Relaxed structures from a DFT study of the N vacancy at the threading mixed (a+c) dislocation in GaN (P63mc)

They can include metastable forms and reference structures, such as a clean host or a free molecule. Learned potentials proposed many of the starting structures, and made any amorphous part.

The defect in the dipole's cell (Ga336N335, charge -3), relaxed in r2SCAN:
671
Lattice="19.2073 -19.3712 2.4399 18.9034 19.3712 -3.2153 0 0 10.3674" pbc="T T T"
N 16.958 12.022 -1.857
N 21.715 9.216 -1.758
N 23.347 11.989 -1.772
N 20.178 11.988 -1.734
N 15.6 14.871 -1.695
Ga 13.661 10.207 -1.627
N 18.792 14.773 -1.605
N 21.955 14.757 -1.607
Ga 28.047 7.438 -1.483
Ga 26.454 10.155 -1.35
N 20.665 17.537 -1.388
N 17.507 17.591 -1.351
Ga 16.881 10.139 -1.288
Ga 15.335 12.973 -1.323
Ga 24.921 7.413 -1.181
Ga 23.303 10.152 -1.16
Ga 24.945 12.909 -1.166
Ga 26.642 4.694 -1.106
Ga 18.541 7.361 -1.134
Ga 21.76 7.387 -1.069
Ga 20.111 10.134 -1.133
Ga 18.577 12.901 -1.097
Ga 21.782 12.901 -1.065
Ga 17.111 4.561 -0.997
Ga 20.357 4.615 -0.891
Ga 23.531 4.639 -0.922
Ga 17.258 15.71 -0.901
Ga 20.405 15.671 -0.894
Ga 28.635 2.037 -0.78
Ga 25.482 1.894 -0.69
Ga 19.129 18.461 -0.652
Ga 16.001 1.735 -0.563
Ga 19.155 1.822 -0.594
Ga 22.317 1.86 -0.621
Ga 30.372 -0.611 -0.462
Ga 35.381 1 -0.55
Ga 32.241 1.189 -0.55
Ga 27.371 -0.84 -0.364
Ga 21.058 -0.929 -0.29
Ga 24.221 -0.899 -0.337
N 7.044 4.64 -0.314
N 32.573 4.777 -0.335
N 10.281 4.593 -0.184
Ga 12.86 0.571 -0.135
Ga 34.169 3.774 -0.068
N 8.828 7.395 -0.126
Ga 9.885 0.849 0.005
Ga 6.741 0.912 0.032
N 10.49 10.199 0.001
Ga 29.455 -3.606 0.06
Ga 3.585 0.919 0.068
N 12.085 7.368 0.136
N 13.547 4.503 0.231
Ga 16.782 -3.795 0.329
Ga 5.433 3.695 0.252
Ga 8.627 3.674 0.29
N 29.568 4.784 0.297
Ga 7.196 6.468 0.412
N 13.715 10.207 0.351
Ga 31.24 -6.233 0.505
Ga 11.871 3.614 0.471
N 15.33 7.3 0.547
N 27.988 7.46 0.457
Ga 10.416 6.43 0.566
N 26.411 10.177 0.594
N 12.21 -4.771 0.745
N 16.917 10.145 0.682
N 15.381 13.004 0.66
Ga 31.2 4.056 0.753
N 26.617 4.676 0.836
N 18.571 7.343 0.832
N 24.904 7.411 0.765
Ga 12.065 9.233 0.782
N 20.12 10.14 0.825
N 23.286 10.163 0.791
N 24.901 12.941 0.784
N 10.647 -7.442 0.904
Ga 15.388 -6.583 0.85
Ga 13.643 6.31 0.924
Ga 29.611 6.589 0.912
N 21.771 7.376 0.886
N 18.579 12.926 0.864
N 21.759 12.927 0.889
N 17.193 4.506 0.972
N 23.55 4.618 1.029
Ga 13.676 12.09 0.988
Ga 13.839 -9.272 1.095
N 20.402 4.586 1.068
Ga 15.26 9.19 1.148
Ga 28.021 9.264 1.083
N 17.161 15.736 1.052
N 20.349 15.708 1.061
Ga 13.847 -4.021 1.199
N 33.588 -1.565 1.154
N 28.673 1.983 1.171
N 7.557 -7.395 1.255
N 9.235 -4.672 1.28
N 22.353 1.829 1.336
N 25.517 1.862 1.269
Ga 26.51 6.518 1.336
N 19.068 18.5 1.299
Ga 12.278 -6.578 1.355
N 35.393 1.061 1.411
N 32.256 1.319 1.387
N 16.054 1.593 1.401
N 19.194 1.773 1.366
Ga 28.213 3.81 1.427
Ga 16.945 6.405 1.408
Ga 18.497 9.211 1.409
Ga 24.882 9.242 1.361
Ga 16.914 11.998 1.365
Ga 10.693 -9.243 1.522
N 6.176 -4.616 1.512
Ga 33.475 -3.403 1.533
N 30.345 -0.578 1.466
Ga 23.376 6.474 1.537
Ga 21.714 9.225 1.472
Ga 20.155 11.978 1.492
Ga 23.344 11.987 1.462
Ga 15.456 14.801 1.534
N 11.2 -1.986 1.563
N 24.243 -0.931 1.617
N 27.386 -0.874 1.586
Ga 20.188 6.455 1.564
Ga 18.727 14.745 1.621
Ga 21.921 14.743 1.624
N 8.063 -1.858 1.685
N 14.754 -1.386 1.714
N 17.912 -1.079 1.741
N 21.084 -0.971 1.667
Ga 15.727 3.467 1.699
Ga 25.155 3.719 1.695
Ga 9.169 -6.507 1.798
N 4.914 -1.838 1.776
N 12.846 0.576 1.797
Ga 18.854 3.654 1.777
Ga 22.02 3.695 1.784
Ga 20.625 17.512 1.84
Ga 10.84 -3.822 1.86
N 23.006 -3.716 1.921
N 26.2 -3.68 1.923
Ga 35.226 -0.803 1.88
N 34.144 3.864 1.866
Ga 17.459 17.538 1.875
N 19.86 -3.759 2.02
N 29.487 -3.603 2.038
Ga 32.151 -0.596 1.998
N 3.602 0.94 2.023
N 6.757 0.933 1.986
N 9.893 0.876 1.956
Ga 23.983 0.941 2.044
Ga 27.171 1.006 1.984
Ga 30.367 1.415 2.05
N 23.056 -14.725 2.12
N 24.785 -6.466 2.122
Ga 7.779 -3.712 2.145
Ga 17.698 0.808 2.144
Ga 20.822 0.906 2.093
N 19.901 -14.715 2.214
N 24.804 -11.973 2.221
N 23.245 -9.231 2.235
N 21.601 -6.493 2.174
N 28.017 -6.417 2.218
Ga 33.858 2.012 2.195
N 5.449 3.712 2.208
N 21.616 -11.981 2.267
N 26.455 -9.207 2.258
N 16.76 -3.889 2.266
Ga 4.653 -3.696 2.275
Ga 25.879 -1.804 2.342
Ga 29.06 -1.72 2.308
Ga 14.667 0.578 2.274
N 8.654 3.696 2.251
N 16.78 -14.66 2.425
N 20.076 -9.251 2.359
N 18.459 -6.543 2.378
Ga 19.557 -1.893 2.448
Ga 22.714 -1.845 2.372
Ga 12.869 -1.371 2.403
Ga 9.708 -0.998 2.378
N 11.911 3.597 2.426
N 7.205 6.477 2.371
N 18.464 -11.972 2.451
N 31.319 -6.311 2.495
Ga 16.39 -2.038 2.549
Ga 3.373 -0.924 2.515
Ga 6.534 -0.931 2.455
N 10.447 6.441 2.533
Ga 19.637 -18.438 2.572
N 16.927 -9.261 2.635
Ga 24.639 -4.593 2.623
N 31.079 3.757 2.57
Ga 21.477 -15.681 2.741
Ga 21.474 -4.629 2.678
Ga 27.882 -4.523 2.69
Ga 11.562 1.719 2.675
Ga 5.219 1.848 2.711
Ga 8.388 1.822 2.7
Ga 23.213 -12.909 2.842
N 15.33 -11.939 2.782
Ga 23.218 -7.377 2.815
Ga 26.418 -7.337 2.832
N 15.332 -6.568 2.788
Ga 2.061 1.849 2.761
N 12.105 9.221 2.755
Ga 18.346 -15.665 2.878
Ga 21.684 -10.155 2.929
Ga 24.857 -10.13 2.873
Ga 20.074 -7.413 2.948
Ga 18.377 -4.686 2.865
Ga 7.082 4.61 2.911
Ga 32.677 4.683 2.915
N 13.732 6.341 2.898
N 29.548 6.528 2.851
Ga 20.058 -12.917 2.955
Ga 28.066 -10.115 2.964
N 13.78 -9.245 3.034
Ga 29.663 -7.277 3.006
N 13.725 -3.792 3.026
Ga 10.337 4.545 3.036
N 27.972 9.235 3.025
N 13.707 12.106 2.963
Ga 18.542 -10.166 3.13
Ga 8.832 7.371 3.093
N 15.303 9.201 3.122
Ga 16.933 -12.889 3.208
N 12.204 -11.902 3.23
Ga 16.959 -7.443 3.249
Ga 31.193 -4.459 3.151
Ga 10.453 10.175 3.216
N 12.21 -6.532 3.294
Ga 15.312 -4.727 3.345
N 26.456 6.475 3.28
N 24.856 9.226 3.309
N 16.941 12.033 3.338
N 33.13 -3.531 3.371
N 28.114 3.72 3.367
N 16.984 6.386 3.377
Ga 12.077 7.323 3.351
N 18.518 9.215 3.373
N 21.712 9.218 3.426
N 23.344 11.991 3.412
Ga 15.407 -10.146 3.471
N 10.636 -9.213 3.463
Ga 13.735 4.449 3.527
Ga 29.708 4.73 3.542
N 20.184 6.434 3.523
N 23.345 6.445 3.488
N 20.173 11.992 3.45
N 15.505 14.913 3.5
Ga 13.829 -12.81 3.63
N 15.591 3.502 3.616
N 25.088 3.669 3.642
Ga 13.661 10.209 3.562
N 18.761 14.781 3.578
N 21.943 14.76 3.577
Ga 13.835 -7.447 3.691
N 9.107 -6.468 3.741
N 18.802 3.619 3.733
N 21.969 3.652 3.738
Ga 28.046 7.439 3.7
N 10.74 -3.741 3.795
N 35.122 -0.819 3.825
Ga 15.286 7.311 3.757
Ga 26.453 10.156 3.833
N 20.657 17.538 3.794
N 17.497 17.59 3.825
Ga 12.263 -10.114 3.895
N 32.123 -0.613 3.933
N 27.098 0.958 3.944
Ga 16.874 10.147 3.904
Ga 15.319 13.007 3.899
Ga 12.354 -4.728 3.992
N 20.766 0.856 4.046
N 23.917 0.891 4
N 30.307 1.306 3.991
Ga 24.919 7.415 4.003
Ga 23.301 10.153 4.024
Ga 24.944 12.91 4.018
Ga 10.71 -7.421 4.149
N 7.708 -3.664 4.091
N 17.638 0.779 4.091
N 33.844 2.079 4.142
Ga 26.637 4.698 4.078
Ga 18.538 7.364 4.051
Ga 21.759 7.388 4.115
Ga 20.108 10.137 4.05
Ga 18.57 12.908 4.087
Ga 21.778 12.904 4.12
N 4.595 -3.655 4.226
N 14.635 0.555 4.207
Ga 17.111 4.562 4.187
N 22.654 -1.896 4.326
N 25.811 -1.854 4.297
N 28.96 -1.783 4.263
N 12.82 -1.307 4.337
N 9.645 -0.953 4.336
Ga 20.356 4.616 4.293
Ga 23.528 4.641 4.262
Ga 17.192 15.712 4.268
Ga 20.386 15.673 4.289
N 19.502 -1.946 4.402
Ga 33.48 -1.798 4.409
N 6.47 -0.888 4.41
Ga 28.612 2.053 4.406
N 19.651 -18.412 4.528
Ga 7.581 -7.392 4.496
Ga 9.263 -4.692 4.524
N 16.387 -2.115 4.499
N 3.314 -0.883 4.468
Ga 25.473 1.897 4.494
Ga 19.118 18.458 4.529
N 21.407 -4.674 4.628
N 24.568 -4.635 4.578
N 27.763 -4.577 4.645
Ga 35.349 0.971 4.633
Ga 32.214 1.223 4.643
Ga 16 1.734 4.621
N 11.491 1.786 4.634
Ga 19.153 1.823 4.59
Ga 22.313 1.861 4.563
N 21.487 -15.662 4.693
Ga 6.165 -4.628 4.748
Ga 30.328 -0.582 4.723
N 2.004 1.888 4.713
N 5.167 1.886 4.665
N 8.336 1.863 4.656
N 18.347 -15.631 4.826
N 23.212 -12.898 4.795
N 24.846 -10.136 4.829
N 23.181 -7.4 4.768
N 26.39 -7.367 4.791
N 18.294 -4.747 4.809
Ga 11.154 -2.061 4.796
Ga 24.211 -0.897 4.846
Ga 27.353 -0.838 4.815
N 20.044 -12.903 4.904
N 21.659 -10.158 4.879
N 28.066 -10.136 4.927
N 20.02 -7.438 4.895
Ga 8.035 -1.884 4.912
Ga 21.053 -0.929 4.894
N 7.042 4.636 4.87
N 32.574 4.777 4.851
N 29.636 -7.355 4.971
N 30.924 -4.56 4.979
Ga 4.883 -1.857 5.005
Ga 14.73 -1.277 4.953
Ga 17.883 -0.995 4.964
Ga 12.859 0.571 5.049
N 10.282 4.592 5
N 16.902 -12.865 5.149
N 18.501 -10.168 5.075
Ga 22.97 -3.684 5.15
Ga 26.137 -3.652 5.144
Ga 34.169 3.771 5.116
N 8.823 7.387 5.058
N 16.886 -7.476 5.191
Ga 9.884 0.849 5.189
Ga 6.737 0.912 5.215
N 10.471 10.178 5.186
Ga 18.122 -17.488 5.303
Ga 24.768 -6.443 5.348
N 15.192 -4.816 5.283
Ga 19.841 -3.712 5.254
Ga 29.341 -3.607 5.279
Ga 3.577 0.917 5.253
N 12.086 7.369 5.32
Ga 23.099 -14.754 5.351
Ga 24.824 -11.984 5.448
N 15.349 -10.165 5.412
Ga 21.601 -6.467 5.406
Ga 27.982 -6.401 5.429
Ga 5.43 3.692 5.436
N 13.55 4.503 5.417
Ga 19.955 -14.752 5.451
Ga 21.651 -11.993 5.502
Ga 23.256 -9.222 5.465
Ga 26.449 -9.206 5.481
Ga 16.78 -3.796 5.512
Ga 8.627 3.673 5.474
N 29.564 4.784 5.48
N 13.716 10.222 5.537
N 13.763 -12.846 5.569
Ga 20.105 -9.241 5.596
N 13.759 -7.485 5.63
Ga 18.48 -6.51 5.619
Ga 7.192 6.463 5.597
N 27.987 7.46 5.641
Ga 16.858 -14.709 5.666
Ga 18.519 -11.989 5.69
Ga 31.185 -6.315 5.73
Ga 11.873 3.615 5.655
Ga 10.416 6.43 5.749
N 15.33 7.308 5.731
N 12.2 -10.144 5.834
N 26.411 10.176 5.778
Ga 16.975 -9.267 5.877
N 12.209 -4.77 5.929
Ga 31.196 4.058 5.936
N 24.903 7.41 5.949
N 16.905 10.179 5.87
N 15.345 13.115 5.871
Ga 15.397 -11.974 6.024
Ga 15.387 -6.583 6.034
N 26.617 4.674 6.021
N 18.566 7.353 6.016
Ga 12.064 9.238 5.963
N 20.118 10.143 6.008
N 23.285 10.162 5.974
N 18.58 12.936 6.047
N 24.902 12.94 5.967
N 10.646 -7.441 6.088
Ga 13.643 6.314 6.107
Ga 29.61 6.589 6.096
N 21.769 7.378 6.07
N 21.759 12.926 6.074
N 17.193 4.51 6.156
N 23.549 4.619 6.213
Ga 13.66 12.125 6.167
N 20.374 15.712 6.243
N 17.249 15.783 6.224
Ga 13.838 -9.271 6.278
N 20.399 4.59 6.252
Ga 15.257 9.203 6.331
Ga 28.02 9.264 6.267
N 7.556 -7.394 6.439
Ga 13.846 -4.021 6.383
N 33.547 -1.711 6.382
N 28.67 1.98 6.359
Ga 12.271 -11.94 6.473
Ga 12.278 -6.578 6.538
N 9.233 -4.672 6.464
N 22.351 1.83 6.52
N 25.512 1.863 6.453
Ga 26.509 6.517 6.52
Ga 24.881 9.241 6.545
Ga 16.888 12.057 6.543
N 19.107 18.519 6.482
N 30.326 -0.582 6.65
N 35.376 1.042 6.583
N 32.256 1.293 6.581
N 16.053 1.595 6.585
N 19.193 1.775 6.55
Ga 28.213 3.808 6.616
Ga 16.944 6.41 6.592
Ga 18.488 9.227 6.59
Ga 23.344 11.986 6.645
Ga 10.692 -9.243 6.706
N 6.172 -4.615 6.696
N 11.199 -1.986 6.746
Ga 20.185 6.46 6.747
Ga 23.374 6.475 6.72
Ga 21.712 9.226 6.655
Ga 20.152 11.98 6.675
Ga 15.446 15.104 6.709
N 24.236 -0.93 6.801
N 27.37 -0.87 6.766
Ga 21.934 14.742 6.806
Ga 18.752 14.752 6.798
Ga 33.158 -3.572 6.895
N 8.061 -1.857 6.868
N 14.753 -1.386 6.897
N 17.91 -1.078 6.925
N 21.08 -0.97 6.851
Ga 15.727 3.469 6.881
Ga 25.154 3.72 6.879
Ga 9.168 -6.507 6.981
Ga 10.839 -3.821 7.044
N 4.91 -1.837 6.959
Ga 35.19 -0.84 7.035
N 12.845 0.577 6.981
Ga 18.853 3.656 6.961
Ga 22.019 3.696 6.968
Ga 20.646 17.514 7.022
Ga 17.508 17.567 7.048
N 22.994 -3.716 7.105
N 26.169 -3.682 7.106
N 9.892 0.877 7.14
N 34.143 3.854 7.05
N 19.855 -3.759 7.204
N 29.371 -3.592 7.227
Ga 32.14 -0.644 7.165
N 3.599 0.94 7.206
N 6.755 0.934 7.169
Ga 23.98 0.942 7.229
Ga 27.166 1.008 7.169
Ga 30.371 1.399 7.235
N 18.057 -17.455 7.253
N 23.052 -14.729 7.304
N 24.774 -6.469 7.306
Ga 7.777 -3.711 7.329
Ga 17.698 0.809 7.328
Ga 20.82 0.907 7.277
N 19.894 -14.722 7.399
N 24.801 -11.977 7.405
N 23.241 -9.234 7.419
N 26.448 -9.215 7.442
N 21.596 -6.494 7.357
N 27.997 -6.424 7.398
Ga 33.855 1.999 7.378
N 5.449 3.714 7.392
N 8.653 3.697 7.434
N 21.613 -11.985 7.452
N 20.074 -9.252 7.543
N 16.758 -3.889 7.45
Ga 4.647 -3.695 7.458
Ga 25.87 -1.806 7.527
Ga 29.034 -1.71 7.501
Ga 14.666 0.579 7.458
N 16.779 -14.662 7.609
N 18.463 -11.973 7.634
N 18.457 -6.543 7.562
Ga 19.555 -1.892 7.632
Ga 22.709 -1.845 7.557
Ga 12.868 -1.37 7.586
Ga 9.707 -0.997 7.561
Ga 6.532 -0.931 7.638
N 11.911 3.599 7.61
N 7.207 6.481 7.556
N 31.246 -6.39 7.694
Ga 16.388 -2.038 7.733
Ga 3.368 -0.924 7.697
N 10.447 6.444 7.717
Ga 19.621 -18.45 7.757
N 16.926 -9.262 7.819
Ga 24.622 -4.596 7.809
N 31.08 3.752 7.751
Ga 21.472 -15.686 7.925
Ga 21.467 -4.63 7.862
Ga 27.834 -4.535 7.887
Ga 11.561 1.72 7.859
Ga 2.057 1.848 7.944
Ga 5.218 1.849 7.894
Ga 8.387 1.823 7.883
N 12.106 9.226 7.936
Ga 23.21 -12.912 8.026
N 15.33 -11.94 7.965
Ga 23.212 -7.38 7.999
Ga 26.406 -7.345 8.012
N 15.331 -6.569 7.972
Ga 18.374 -4.686 8.049
N 29.549 6.527 8.034
Ga 18.338 -15.677 8.062
Ga 20.055 -12.921 8.139
Ga 21.681 -10.158 8.113
Ga 24.852 -10.135 8.057
Ga 20.071 -7.415 8.132
Ga 31.142 -4.436 8.07
Ga 7.082 4.613 8.095
Ga 32.678 4.678 8.097
N 13.732 6.343 8.082
N 13.722 12.104 8.145
Ga 28.056 -10.128 8.15
N 13.78 -9.246 8.218
Ga 29.628 -7.307 8.206
N 13.725 -3.792 8.21
Ga 10.337 4.547 8.22
N 27.974 9.234 8.208
Ga 18.541 -10.167 8.314
Ga 8.836 7.379 8.278
N 15.304 9.2 8.306
Ga 16.933 -12.891 8.392
N 12.203 -11.903 8.414
Ga 16.958 -7.444 8.432
Ga 10.467 10.196 8.402
N 12.21 -6.533 8.478
Ga 15.312 -4.728 8.528
N 26.458 6.472 8.464
Ga 12.076 7.326 8.533
N 24.858 9.224 8.492
N 10.636 -9.214 8.647
N 28.122 3.712 8.555
N 16.984 6.386 8.56
N 18.523 9.211 8.554
Ga 15.407 -10.147 8.655
Ga 13.732 4.449 8.709
Ga 29.712 4.729 8.726
N 20.186 6.433 8.706
N 23.347 6.443 8.672
Ga 13.83 -12.81 8.814
N 15.59 3.504 8.798
N 25.091 3.668 8.826
Ga 13.835 -7.448 8.874
N 9.108 -6.468 8.925
N 18.802 3.619 8.916
N 21.971 3.651 8.922
Ga 15.286 7.31 8.94
N 10.741 -3.741 8.979
N 35.211 -0.746 8.978
Ga 12.263 -10.115 9.079
N 32.171 -0.683 9.097
N 27.11 0.955 9.129
Ga 12.355 -4.729 9.175
N 20.77 0.856 9.23
N 23.923 0.89 9.185
N 30.337 1.276 9.175
Ga 10.71 -7.421 9.332
N 7.712 -3.665 9.274
N 17.639 0.78 9.274
N 33.855 2.077 9.327
N 4.604 -3.655 9.409
N 14.636 0.555 9.39
N 22.661 -1.896 9.511
N 25.827 -1.854 9.483
N 28.982 -1.779 9.455
N 12.821 -1.307 9.521
N 9.647 -0.953 9.52
N 19.505 -1.946 9.586
Ga 33.643 -1.779 9.557
N 6.476 -0.887 9.593
N 19.645 -18.414 9.71
Ga 7.582 -7.393 9.679
Ga 9.266 -4.692 9.708
N 16.388 -2.115 9.683
N 3.329 -0.88 9.651
N 21.416 -4.672 9.813
N 24.591 -4.63 9.767
N 11.492 1.786 9.817
N 5.172 1.888 9.848
N 8.339 1.864 9.839
N 21.485 -15.662 9.876
Ga 6.171 -4.629 9.932
N 27.822 -4.569 9.85
N 2.017 1.895 9.896
N 18.343 -15.639 10.008
N 23.212 -12.897 9.979
N 24.849 -10.133 10.014
N 23.186 -7.398 9.952
N 26.4 -7.361 9.975
N 18.297 -4.746 9.993
N 31.121 -4.454 10.028
Ga 11.156 -2.061 9.98
N 20.043 -12.905 10.088
N 21.66 -10.158 10.063
N 28.075 -10.124 10.115
N 20.022 -7.437 10.079
Ga 8.039 -1.884 10.096
Ga 14.732 -1.276 10.136
Ga 17.885 -0.995 10.148
N 29.661 -7.316 10.176
Ga 4.892 -1.857 10.188
N 16.902 -12.869 10.333
N 18.502 -10.169 10.259
Ga 22.983 -3.683 10.334
Ga 26.17 -3.65 10.333
N 16.887 -7.476 10.375
Ga 19.846 -3.712 10.438
Ga 18.109 -17.501 10.481
Ga 23.098 -14.753 10.535
Ga 24.775 -6.441 10.533
N 15.194 -4.816 10.467
Ga 19.952 -14.755 10.633
Ga 24.825 -11.982 10.632
N 15.35 -10.166 10.595
Ga 23.258 -9.221 10.649
Ga 21.604 -6.466 10.59
Ga 27.991 -6.395 10.622
Ga 21.65 -11.993 10.685
Ga 26.453 -9.201 10.666
Ga 16.856 -14.713 10.849
N 13.764 -12.849 10.753
Ga 20.106 -9.241 10.78
N 13.76 -7.486 10.814
Ga 18.481 -6.51 10.803
Ga 18.518 -11.99 10.874
N 12.201 -10.145 11.018
Ga 16.975 -9.268 11.061
Ga 15.398 -11.975 11.207
Ga 12.272 -11.941 11.657
N 18.079 -17.434 12.434
